Relaxed structures: amorphous SiO2/HfO2 with an oxide layer of 50% Al and 50% Pa

Each slab has the added oxide between SiO2 below and HfO2 above. Learned potentials melted, quenched and relaxed it. DFT then relaxed only its middle, for up to 12 steps.

A slab (Al4Hf24O112Pa4Si24), relaxed in r2SCAN:
168
Lattice="10.5 0 0 0 10.5 0 0 0 29" pbc="T T F"
O 1.002 2.716 5.216
O 2.278 7.878 5.238
O 2.104 0.169 5.279
O 9.487 4.816 5.334
O 1.642 5.239 5.345
O 3.65 2.209 5.482
O 10.461 9.365 5.541
Si 2.14 1.703 5.831
Si 0.465 4.179 5.759
Si 1.547 9.244 5.82
O 4.192 6.049 5.924
Si 2.596 6.413 5.943
O 9.032 7.354 5.924
O 7.857 9.764 5.887
O 6.905 5.936 5.982
O 5.622 3.816 6.081
Si 8.516 5.862 6.195
O 6.033 1.217 6.253
Si 4.952 2.414 6.429
Si 9.152 8.893 6.353
Si 5.515 5.344 6.596
Si 6.982 0.121 6.955
O 0.287 3.91 7.349
O 1.738 9.137 7.424
O 2.01 1.713 7.467
O 2.138 6.531 7.498
O 8.753 5.523 7.759
O 6.092 9.52 7.785
O 8.085 0.843 7.939
O 4.447 2.524 7.98
O 9.304 9.105 7.988
O 5.449 5.414 8.232
O 3.814 0.083 8.347
Si 2.284 7.912 8.32
Si 9.769 4.477 8.449
Si 3.244 1.565 8.509
O 3.886 8.082 8.569
Si 4.805 9.402 8.756
Si 8.864 10.305 8.981
O 8.839 3.37 9.238
O 0.227 5.126 9.568
O 6.745 7.252 9.703
O 1.507 7.74 9.711
Si 5.881 5.876 9.761
O 2.806 2.24 9.881
O 10.05 0.306 9.978
O 7.834 9.681 10.009
O 6.839 4.711 10.325
O 5.308 9.368 10.27
Si 6.749 8.646 10.547
Si 8.047 3.717 10.627
O 4.756 6.096 10.948
Si 0.196 4.83 11.146
Si 1.351 7.597 11.311
Si 2.188 2.299 11.357
O 7.401 2.471 11.448
O 1.498 0.875 11.513
Si 0.159 10.488 11.484
O 1.297 3.681 11.573
O 9.204 4.382 11.572
O 0.535 8.921 11.738
O 0.566 6.244 11.835
O 2.768 7.384 12.027
O 7.028 8.538 12.095
O 3.389 2.351 12.413
Si 4.099 6.528 12.404
O 5.081 0.176 12.632
O 9.845 0.486 12.774
Si 7.142 2.251 13.04
Al 6.496 9.781 13.172
Si 4.363 1.416 13.297
O 3.818 5.183 13.341
O 4.841 7.525 13.422
O 7.407 0.757 13.516
O 5.57 2.666 13.518
O 8.148 3.153 13.91
O 1.062 2.418 14.052
O 6.407 5.506 14.33
O 10.152 4.894 14.416
Al 5.048 4.199 14.519
Pa 1.625 4.581 14.499
O 6.778 8.805 14.631
O 3.719 0.95 14.681
Pa 9.84 1.469 14.707
Al 5.946 7.21 14.692
O 3.484 3.605 15.263
Pa 8.184 4.767 15.593
O 8.884 10.402 15.57
O 1.539 6.408 15.728
O 9.118 6.957 15.956
O 0.98 0.527 16.065
Hf 2.637 1.799 16.085
O 5.995 3.762 16.069
Hf 8.111 8.663 16.141
O 9.062 3.14 16.252
O 1.226 3.405 16.293
O 6.292 7.18 16.454
Pa 0.515 6.932 17.433
O 4.145 1.181 17.522
O 9.735 8.894 17.622
O 9.818 5.142 17.717
O 7.326 5.111 17.817
O 1.805 8.794 17.881
O 7.212 9.201 17.852
O 9.806 1.67 18.025
Hf 0.5 0.01 18.09
O 1.791 1.758 18.072
O 6.797 1.762 18.115
Hf 5.902 3.689 18.076
O 1.785 5.203 18.09
Hf 0.454 3.439 18.19
Al 5.844 7.049 18.185
Hf 5.67 0.009 18.39
O 4.794 5.646 18.468
O 4.772 8.493 18.454
O 4.266 3.347 19.268
Hf 8.5 5.292 19.43
O 9.64 7.052 19.431
Hf 3.16 1.701 19.489
Hf 8.369 1.749 19.456
Hf 3.121 5.131 19.485
Hf 3.06 8.834 19.463
Hf 8.483 8.779 19.453
O 9.517 3.533 19.697
O 6.993 7.065 19.686
O 9.563 10.438 19.705
O 4.33 0.073 19.871
O 1.783 3.465 19.94
O 7.013 3.604 19.913
O 2.275 7.018 19.915
O 1.768 10.476 19.868
O 7.022 0.001 19.976
O 2.961 1.769 21.584
O 8.208 1.765 21.572
O 2.964 5.267 21.59
O 8.211 5.272 21.574
O 2.961 8.762 21.584
O 8.209 8.764 21.578
O 0.437 1.768 21.773
O 5.681 1.758 21.772
O 0.438 5.264 21.778
O 5.686 5.261 21.781
O 0.436 8.766 21.772
O 5.685 8.758 21.778
Hf 1.552 0.015 22.063
Hf 6.799 0.01 22.061
Hf 1.554 3.516 22.072
Hf 6.797 3.51 22.056
Hf 1.555 7.015 22.069
Hf 6.803 7.011 22.066
Hf 4.217 1.757 23.169
Hf 9.464 1.765 23.157
Hf 4.22 5.258 23.174
Hf 9.464 5.264 23.161
Hf 4.217 8.757 23.169
Hf 9.467 8.765 23.16
O 2.925 0.014 23.535
O 8.173 0.021 23.53
O 2.925 3.51 23.547
O 8.172 3.517 23.523
O 2.925 7.017 23.546
O 8.174 7.016 23.54
O 0.114 0.015 23.586
O 5.368 0.007 23.594
O 0.112 3.513 23.593
O 5.368 3.504 23.591
O 0.114 7.017 23.587
O 5.368 7.006 23.596

A slab (Al4Hf24O112Pa4Si24), relaxed in r2SCAN:
168
Lattice="10.5 0 0 0 10.5 0 0 0 29" pbc="T T F"
O 3.56 4.599 5.14
O 1.228 3.155 5.343
O 6.222 5.467 5.394
O 5.62 2.829 5.466
O 1.014 5.761 5.493
O 0.452 0.403 5.737
Si 5.069 4.354 5.786
Si 2.032 4.522 5.792
O 8.871 6.285 5.808
O 6.392 0.08 5.851
O 6.923 8.059 5.915
O 0.21 8.219 5.997
Si 7.275 6.494 6.149
Si 0.953 1.858 6.304
Si 10.4 6.647 6.294
Si 6.131 1.59 6.418
Si 7.186 9.444 6.73
Si 10.399 9.663 6.67
O 8.786 9.761 6.84
O 2.431 1.623 6.913
O 7.603 1.926 6.977
O 10.278 2.245 7.358
O 4.848 4.446 7.393
O 2.263 4.556 7.404
O 5.017 1.381 7.571
O 8.531 4.134 7.733
O 7.056 6.276 7.74
Si 8.781 2.547 7.865
O 0.083 6.417 7.904
Si 3.51 1.493 8.105
O 0.661 9.747 8.116
O 6.623 9.384 8.265
Si 3.548 4.322 8.362
Si 7.683 5.137 8.671
O 3.064 0.186 8.915
O 3.448 2.837 9.01
O 1.13 1.718 9.237
Si 1.424 0.133 9.259
Si 10.399 5.789 9.395
O 9.075 2.324 9.475
O 0.429 4.254 9.597
O 6.645 4.286 9.556
O 3.569 5.32 9.635
O 8.79 5.798 9.659
Si 6.605 9.425 9.866
Si 0.11 2.719 9.977
O 7.469 0.253 10.239
O 7.163 7.966 10.339
O 0.527 6.669 10.614
O 5.171 9.714 10.616
O 0.761 10.22 10.697
Si 6.576 4.103 11.176
Si 3.837 5.243 11.248
O 0.342 2.269 11.533
Si 7.573 1.076 11.645
O 7.276 2.695 11.598
O 5.011 4.149 11.571
O 4.322 6.751 11.658
Si 7.5 7.091 11.678
O 7.216 5.477 11.773
Si 0.129 0.667 11.903
Si 10.376 6.556 12.127
O 9.008 7.384 12.107
Si 4.954 10.336 12.113
O 9.035 0.652 12.189
O 2.582 4.815 12.157
O 3.785 0.885 12.467
O 10.211 4.966 12.5
O 6.394 0.445 12.586
O 6.529 7.732 12.79
Si 4.94 7.538 12.929
O 4.408 9.08 13.053
O 0.949 0.156 13.197
O 0.736 7.009 13.441
Pa 1.311 4.65 13.869
Pa 2.712 0.42 14.327
O 4.69 6.681 14.272
O 9.338 9.265 14.303
O 1.595 2.488 14.529
O 2.409 8.748 14.909
O 6.443 3.901 15.056
Al 5.964 5.561 15.115
O 2.602 5.414 15.179
Pa 0.134 8.525 15.297
O 8.879 2.142 15.486
O 7.254 6.648 15.451
O 4.178 0.55 15.722
O 0.138 4.4 15.848
Al 7.328 2.732 15.874
Hf 3.289 7.19 15.999
O 1.079 0.337 16.061
Hf 0.252 2.291 16.068
O 1.134 7.044 16.421
Al 6.707 7.929 16.434
O 4.863 5.7 16.484
O 4.965 8.423 16.539
O 7.672 9.368 16.505
O 6.921 1.998 17.423
O 1.474 3.082 17.584
O 2.627 8.97 17.645
Hf 4.397 10.146 17.566
O 10.039 9.299 17.725
Pa 0.834 5.256 17.814
Hf 8.182 0.079 17.894
O 9.946 1.376 17.929
O 9.535 6.659 17.925
O 2.997 6.336 18.034
O 6.677 7.08 18.108
O 2.971 0.992 18.165
Hf 1.168 10.494 18.22
Hf 5.014 5.534 18.394
O 9.34 4.273 18.496
O 6.224 10.277 18.504
Al 8.139 5.705 18.604
O 4.358 3.72 18.785
O 6.779 4.534 18.857
Hf 6.27 2.562 19.33
Hf 2.792 2.6 19.397
Hf 9.871 8.04 19.437
Hf 10.025 2.709 19.531
Hf 2.783 7.892 19.453
O 4.396 9.13 19.491
Hf 6.328 8.456 19.621
O 8.225 9.312 19.56
O 1.19 3.991 19.759
O 1.013 6.655 19.793
O 1.142 9.166 19.751
O 1.09 1.355 19.928
O 8.108 1.745 19.878
O 4.65 1.587 20.016
O 4.677 6.717 19.994
O 8.213 6.701 20.065
O 2.863 2.646 21.61
O 6.366 2.649 21.608
O 9.857 2.652 21.612
O 2.879 7.895 21.604
O 6.373 7.898 21.604
O 9.865 7.9 21.61
O 2.868 0.12 21.799
O 6.372 0.123 21.799
O 9.87 0.122 21.802
O 2.872 5.368 21.803
O 6.372 5.37 21.806
O 9.872 5.373 21.813
Hf 1.119 1.236 22.093
Hf 4.62 1.237 22.088
Hf 8.12 1.241 22.091
Hf 1.124 6.483 22.093
Hf 4.623 6.486 22.09
Hf 8.12 6.489 22.096
Hf 2.869 3.899 23.196
Hf 6.368 3.9 23.196
Hf 9.867 3.9 23.2
Hf 2.874 9.148 23.188
Hf 6.373 9.151 23.188
Hf 9.871 9.152 23.193
O 1.113 2.603 23.566
O 4.619 2.606 23.563
O 8.113 2.607 23.568
O 1.123 5.045 23.625
O 4.618 5.049 23.621
O 8.118 5.05 23.625
O 1.129 7.854 23.56
O 4.627 7.856 23.561
O 8.117 7.859 23.568
O 1.121 10.295 23.619
O 4.621 10.299 23.613
O 8.123 10.301 23.616

A slab (Al4Hf24O112Pa4Si24), relaxed in r2SCAN:
168
Lattice="10.5 0 0 0 10.5 0 0 0 29" pbc="T T F"
O 8.038 7.598 5.212
O 9.515 9.741 5.235
O 1.297 8.131 5.298
O 1.614 5.299 5.415
O 1.598 0.231 5.462
O 8.597 4.931 5.598
O 2.584 2.646 5.711
O 6.602 9.758 5.691
Si 8.099 9.102 5.842
Si 0.568 9.525 5.795
Si 1.216 6.733 6.138
O 4.185 0.449 6.173
O 0.085 3.268 6.21
Si 1.607 3.85 6.219
Si 8.619 6.443 6.176
Si 2.69 1.112 6.295
O 10.165 6.702 6.578
Si 9.147 3.828 6.673
O 7.977 2.748 6.839
Si 5.559 10.349 6.831
O 0.426 9.484 7.421
O 7.773 6.522 7.549
O 2.138 6.81 7.473
O 8.351 9.051 7.454
O 6.371 1.012 7.578
O 2.039 4.202 7.738
O 2.243 1.185 7.864
O 9.152 0.88 8.039
Si 7.746 1.691 8.035
O 5.19 9.317 8.063
O 9.245 4.48 8.181
Si 9.56 9.828 8.209
Si 2.451 5.575 8.486
Si 8.066 5.465 8.729
O 4.051 5.562 8.731
O 6.657 4.666 8.808
Si 2.542 0.27 9.214
O 3.105 9.219 9.284
Si 4.699 8.742 9.47
O 7.521 2.14 9.585
Si 5.402 5.597 9.564
O 5.431 7.27 9.693
O 9.622 9.229 9.696
O 1.552 5.794 9.774
O 1.11 0.292 9.935
O 8.542 6.275 10.068
O 3.515 1.141 10.192
O 9.959 2.241 10.506
Si 8.418 2.545 10.867
O 5.068 9.489 10.878
O 5.14 4.966 11.038
Si 0.477 1.179 11.114
O 8.339 4.094 11.123
O 7.617 9.938 11.103
Si 9.169 9.474 11.208
Si 1.564 5.786 11.377
Si 8.922 5.535 11.503
Si 3.232 1.489 11.75
O 0.03 5.556 11.83
O 1.651 1.936 11.913
O 2.57 4.613 11.858
O 2.295 7.157 11.882
Si 6.266 9.642 11.947
O 10.091 0.113 11.973
O 4.246 2.685 12.114
Si 4.146 4.307 12.147
O 9.264 8.261 12.215
O 8.046 1.879 12.287
O 3.273 0.255 12.812
O 8.066 5.965 12.781
O 6.365 8.304 12.843
O 6.061 0.392 12.978
Al 7.95 7.62 13.156
Pa 3.065 8.164 13.548
O 1.22 8.991 13.546
Si 7.274 1.305 13.566
O 4.499 4.802 13.638
O 8.245 0.331 14.524
Al 2.699 0.541 14.482
O 6.799 2.498 14.54
O 2.401 6.552 14.715
O 8.564 8.107 14.734
Hf 10.209 9.54 14.708
O 3.206 2.146 14.99
O 3.402 9.498 15.045
O 0.987 0.704 15.063
Pa 3.786 4.049 15.569
O 9.714 5.786 15.654
O 1.597 4.246 16.049
O 0.577 8.308 16.012
Hf 1.019 6.255 16.126
Al 7.808 10.316 16.223
Hf 7.39 3.108 16.334
O 7.099 5.081 16.322
Hf 8.167 6.832 16.283
O 4.38 5.616 16.63
O 6.851 8.894 16.585
O 9.483 10.065 16.728
Pa 0.896 2.178 16.825
O 9.321 2.75 16.783
O 6.956 1.09 17.072
O 5.298 3.216 17.063
O 2.763 2.532 17.634
O 9.32 7.279 17.838
O 1.452 0.078 17.976
O 6.868 6.884 18.041
O 1.499 7.017 17.982
Hf 0.261 8.872 18.035
Hf 5.742 5.149 18.245
Hf 5.753 8.72 18.255
O 7.133 3.46 18.506
O 4.605 10.372 18.459
Hf 5.624 1.728 18.566
O 0.603 3.385 18.591
O 4.403 7.463 18.771
O 3.939 4.906 19.182
Hf 2.771 0.192 19.524
O 9.348 1.308 19.471
Hf 2.547 3.439 19.547
Hf 2.717 6.782 19.543
Pa 9.12 3.295 19.554
Hf 8.237 6.991 19.591
O 9.378 9.035 19.579
O 9.315 5.274 19.68
O 4.07 1.969 19.779
O 1.872 8.762 19.926
O 6.9 8.901 19.913
O 6.89 1.267 20.025
Al 8.278 10.427 19.958
O 6.695 5.53 20.082
O 1.586 1.662 20.171
O 1.616 5.196 20.165
O 2.809 3.464 21.717
O 8.061 3.463 21.721
O 2.812 6.964 21.713
O 8.063 6.963 21.719
O 2.811 10.464 21.715
O 8.062 10.464 21.719
O 0.281 3.465 21.911
O 5.531 3.462 21.91
O 0.282 6.964 21.91
O 5.535 6.963 21.91
O 0.283 10.464 21.907
O 5.533 10.464 21.911
Hf 1.397 1.715 22.198
Hf 6.649 1.714 22.203
Hf 1.397 5.215 22.197
Hf 6.648 5.212 22.201
Hf 1.399 8.714 22.196
Hf 6.649 8.713 22.2
Hf 4.06 3.461 23.301
Hf 9.311 3.463 23.305
Hf 4.062 6.962 23.298
Hf 9.312 6.963 23.303
Hf 4.061 10.462 23.3
Hf 9.314 10.462 23.302
O 2.766 1.715 23.673
O 5.208 1.713 23.728
O 8.018 1.716 23.678
O 10.459 1.712 23.724
O 2.765 5.218 23.672
O 5.206 5.211 23.723
O 8.016 5.215 23.677
O 10.459 5.214 23.726
O 2.767 8.717 23.67
O 5.208 8.712 23.723
O 8.017 8.716 23.676
O 10.46 8.714 23.723

A slab (Al4Hf24O112Pa4Si24), relaxed in r2SCAN:
168
Lattice="10.5 0 0 0 10.5 0 0 0 29" pbc="T T F"
O 3.55 8.438 5.225
O 6.117 7.909 5.286
O 0.806 8.001 5.419
O 8.722 7.001 5.457
O 2.307 5.9 5.666
Si 2.321 7.546 5.847
O 5.354 0.035 5.884
O 6.654 5.325 5.927
Si 4.986 8.916 5.911
Si 7.18 6.887 6.017
O 6.625 2.439 6.288
Si 10.06 7.42 6.323
Si 6.469 0.862 6.809
O 7.717 10.283 6.753
O 0.992 3.598 6.86
Si 6.401 3.985 6.87
Si 1.484 5.181 6.914
O 0.138 6.085 7.084
O 4.889 4.062 7.439
O 9.618 8.591 7.375
O 7.299 7.582 7.503
O 2.421 7.739 7.462
O 4.834 8.659 7.518
Si 8.091 9.01 7.74
O 7.447 4.266 8.069
O 2.571 5.163 8.14
Si 1.266 2.675 8.195
O 0.709 1.144 8.307
Si 3.432 8.661 8.312
O 2.777 10.134 8.305
O 6.251 1.048 8.434
O 2.889 2.609 8.386
Si 3.678 4.028 8.506
O 7.885 9.559 9.223
Si 1.411 10.472 9.156
O 0.753 9.006 9.329
O 0.723 3.368 9.557
Si 7.823 4.703 9.567
O 9.022 5.79 9.59
Si 6.932 0.27 9.737
O 3.215 8.098 9.825
O 4.102 4.235 10.049
O 1.012 6.581 10.149
O 8.475 3.475 10.321
Si 1.642 8.034 10.309
O 6.497 5.139 10.399
O 5.778 10.101 10.638
O 1.362 0.47 10.726
O 7.817 1.168 10.729
Si 10.14 6.005 10.761
Si 5.056 4.995 11.106
Si 0.672 3.285 11.166
Si 8.434 2.436 11.546
O 0.146 4.734 11.621
O 4.497 6.427 11.586
O 10.08 2.244 11.832
O 9.449 7.02 11.789
O 1.444 8.636 11.797
O 2.077 2.865 11.949
O 6.827 7.417 11.961
Si 0.842 10.122 12.075
Si 5.63 10.294 12.252
O 4.726 1.1 12.437
O 5.043 3.99 12.445
O 9.727 10.055 12.364
Al 3.897 2.594 12.613
Si 5.337 7.379 12.631
O 7.627 2.933 12.812
Si 8.168 6.953 12.753
O 4.855 8.938 12.8
O 7.092 10.363 12.995
O 1.518 0.379 13.344
O 7.975 5.559 13.5
Si 8.553 9.84 13.49
Al 1.469 2.115 13.559
O 8.396 8.212 13.76
O 5.402 6.553 14.008
Hf 6.614 4.237 14.087
O 3.168 2.482 14.168
O 2.26 8.272 14.302
O 0.712 3.17 14.665
O 8.986 10.204 14.99
O 10.251 6.877 15.101
O 3.075 5.153 15.186
O 6.583 2.595 15.28
Pa 3.01 9.832 15.403
Hf 2.251 3.413 15.833
Pa 1.826 6.693 15.78
Al 5.481 6.867 15.793
O 4.72 0.589 15.868
O 6.333 5.191 15.914
O 4.07 8.063 15.954
O 6.86 7.992 16.11
Pa 9.102 8.209 16.101
O 1.938 1.225 16.196
O 1.194 8.824 16.452
O 1.154 4.83 16.899
Pa 6.201 1.541 16.99
O 5.124 3.286 17.571
O 5.244 6.606 17.728
O 8.323 9.44 17.725
O 10.29 7.258 17.772
O 7.724 3.156 17.877
O 2.616 3.091 17.959
Hf 6.509 4.873 18.016
O 7.846 6.524 17.992
O 2.502 6.901 17.974
O 2.902 10.017 18.022
O 5.768 10.089 18.06
Hf 1.636 1.226 18.176
Hf 6.541 8.246 18.21
Hf 1.292 8.507 18.547
Al 1.232 4.288 18.617
O 0.251 10.377 18.591
O 0.247 2.66 18.673
O 5.178 1.496 19.442
O 10.298 4.934 19.444
Hf 3.877 6.612 19.423
Hf 4.047 3.146 19.459
Hf 8.969 3.177 19.472
Hf 9.225 6.601 19.484
Hf 4.244 10.158 19.537
O 5.108 4.886 19.579
Hf 9.075 9.937 19.565
O 5.095 8.258 19.68
O 8.245 1.286 19.909
O 2.507 4.792 19.874
O 7.794 4.841 19.933
O 2.669 1.323 19.957
O 7.763 8.33 19.956
O 10.344 8.304 19.997
O 2.64 8.347 20.053
O 3.771 3.088 21.627
O 9.021 3.085 21.625
O 3.772 6.577 21.625
O 9.021 6.582 21.625
O 3.775 10.077 21.621
O 9.027 10.079 21.625
O 1.242 3.08 21.816
O 6.492 3.082 21.819
O 1.243 6.579 21.816
O 6.493 6.58 21.821
O 1.247 10.08 21.823
O 6.498 10.079 21.813
Hf 2.358 1.332 22.106
Hf 7.61 1.332 22.101
Hf 2.362 4.831 22.108
Hf 7.611 4.831 22.107
Hf 2.362 8.329 22.103
Hf 7.613 8.329 22.107
Hf 5.024 3.08 23.212
Hf 10.273 3.08 23.21
Hf 5.024 6.578 23.213
Hf 10.275 6.58 23.21
Hf 5.027 10.078 23.205
Hf 10.274 10.079 23.212
O 0.918 1.332 23.635
O 3.727 1.333 23.576
O 6.168 1.327 23.626
O 8.975 1.334 23.578
O 0.922 4.828 23.633
O 3.728 4.837 23.586
O 6.172 4.827 23.637
O 8.979 4.837 23.583
O 0.923 8.328 23.633
O 3.731 8.331 23.575
O 6.173 8.332 23.634
O 8.981 8.332 23.582

A slab (Al4Hf24O112Pa4Si24), relaxed in r2SCAN:
168
Lattice="10.5 0 0 0 10.5 0 0 0 29" pbc="T T F"
O 10.174 3.996 5.205
O 0.719 6.55 5.273
O 10.313 9.225 5.366
O 7.575 3.194 5.507
O 9.475 1.37 5.597
O 2.319 4.42 5.584
O 6.128 1.006 5.683
Si 0.816 5 5.838
Si 9.132 2.937 5.914
O 4.923 3.544 5.858
Si 0.765 8.012 5.977
O 2.261 8.677 6.037
O 4.152 6.164 6.126
Si 6.217 2.586 6.184
Si 10.264 0.127 6.25
O 5.412 8.695 6.26
O 3.888 0.28 6.437
Si 3.755 4.588 6.357
O 1.303 0.606 6.466
Si 5.433 10.312 6.578
Si 2.505 10.096 6.839
Si 4.936 7.294 7.003
O 0.504 5.069 7.436
O 6.242 6.45 7.45
O 9.269 3.171 7.518
O 0.287 7.834 7.521
O 9.679 10.195 7.713
O 6.409 2.52 7.81
O 3.454 4.271 7.92
O 8.171 8.088 7.871
O 6.099 10.469 8.06
Si 9.75 4.507 8.303
O 4.032 7.667 8.307
Si 9.619 8.668 8.271
O 8.523 5.543 8.429
Si 7.463 6.754 8.443
O 2.544 9.824 8.431
Si 6.594 1.3 8.871
Si 3.189 8.575 9.31
O 8.109 1.48 9.398
Si 3.048 3.766 9.437
O 2.449 2.217 9.503
O 9.806 3.747 9.77
O 9.883 8.831 9.845
O 6.926 7.11 9.949
O 2.07 7.704 9.971
O 5.685 1.408 10.133
O 2.046 4.81 10.069
O 10.44 1.255 10.323
Si 9.194 2.309 10.282
O 3.855 9.601 10.373
O 4.32 3.595 10.49
Pa 1.822 0.629 10.739
Al 1.563 6.253 10.838
O 10.333 6.503 10.972
Si 4.937 2.295 11.21
Si 9.884 8.004 11.259
Si 6.865 7.854 11.421
O 5.959 9.194 11.42
O 3.946 1.089 11.74
O 8.556 2.502 11.77
O 8.399 8.169 11.872
Si 4.551 9.891 11.973
O 0.519 8.777 12.212
O 5.951 2.661 12.409
O 2.189 6.672 12.419
O 1.434 1.475 12.502
O 6.167 6.915 12.534
O 7.616 4.795 12.605
O 3.018 9.332 12.565
Si 7.493 3.196 12.767
Si 1.907 8.156 12.909
Si 6.635 5.735 13.54
O 5.035 10.201 13.532
O 5.396 4.771 13.94
Si 1.677 1.817 14.128
O 3.052 2.708 14.139
O 7.528 2.868 14.358
O 2.04 8.214 14.518
O 0.312 2.524 14.624
O 8.492 0.356 14.795
O 1.997 0.424 14.852
O 7.346 6.256 14.875
Hf 3.701 9.861 14.946
Pa 4.962 3.008 15.013
Hf 9.119 2.079 15.529
O 4.475 0.966 16.039
O 10.118 8.094 15.96
O 4.322 8.313 16.012
O 4.124 4.349 16.141
O 0.539 5.172 16.325
Pa 1.367 7.063 16.313
Hf 8.816 9.615 16.26
Al 7.281 6.65 16.539
O 9.985 0.76 16.755
O 7.334 8.355 16.928
O 8.566 3.142 17.336
O 7.335 0.318 17.477
O 5.86 2.889 17.491
O 5.826 6.157 17.543
O 2.111 8.649 17.632
O 8.374 5.904 17.713
O 3.157 6.192 17.828
Hf 4.559 7.804 17.891
Hf 4.716 1.267 18.118
O 3.314 2.765 18.053
Hf 4.573 4.495 18.145
Hf 10.053 4.563 18.055
O 0.313 2.649 18.321
O 0.331 6.641 18.319
O 9.502 9.571 18.391
O 4.518 9.78 18.385
Al 10.143 0.942 18.498
Hf 7.469 2.814 19.104
Al 10.179 8.108 19.056
Pa 7.273 9.78 19.192
O 1.131 0.624 19.371
Hf 7.329 6.138 19.447
O 6.2 7.898 19.372
Hf 1.955 2.662 19.498
O 6.21 4.44 19.488
Hf 2.507 9.649 19.457
O 6.189 1.229 19.563
O 1.037 4.566 19.551
Hf 2.046 6.318 19.587
O 8.811 1.196 19.727
O 8.764 4.455 19.819
O 3.505 1.031 19.903
O 3.528 4.607 19.911
O 8.726 7.75 19.944
O 3.593 7.837 19.88
O 1.082 8.194 20.058
O 2.39 2.742 21.564
O 7.641 2.744 21.568
O 2.381 6.228 21.566
O 7.631 6.228 21.568
O 2.388 9.731 21.565
O 7.64 9.731 21.566
O 4.915 2.737 21.761
O 10.164 2.733 21.758
O 4.907 6.236 21.767
O 10.158 6.23 21.763
O 4.91 9.733 21.762
O 10.164 9.728 21.755
Hf 3.8 0.986 22.05
Hf 9.051 0.98 22.048
Hf 3.794 4.484 22.053
Hf 9.041 4.48 22.054
Hf 3.794 7.983 22.054
Hf 9.046 7.979 22.051
Hf 1.131 2.733 23.146
Hf 1.13 9.729 23.146
Hf 6.38 9.733 23.148
Hf 6.383 2.736 23.151
Hf 1.127 6.228 23.15
Hf 6.378 6.233 23.154
O 2.422 0.985 23.515
O 7.674 0.985 23.515
O 2.418 4.482 23.524
O 7.668 4.484 23.529
O 2.418 7.981 23.521
O 7.67 7.981 23.519
O 5.234 0.984 23.576
O 10.483 0.978 23.573
O 5.227 4.484 23.582
O 10.476 4.48 23.58
O 5.229 7.988 23.584
O 10.479 7.981 23.578
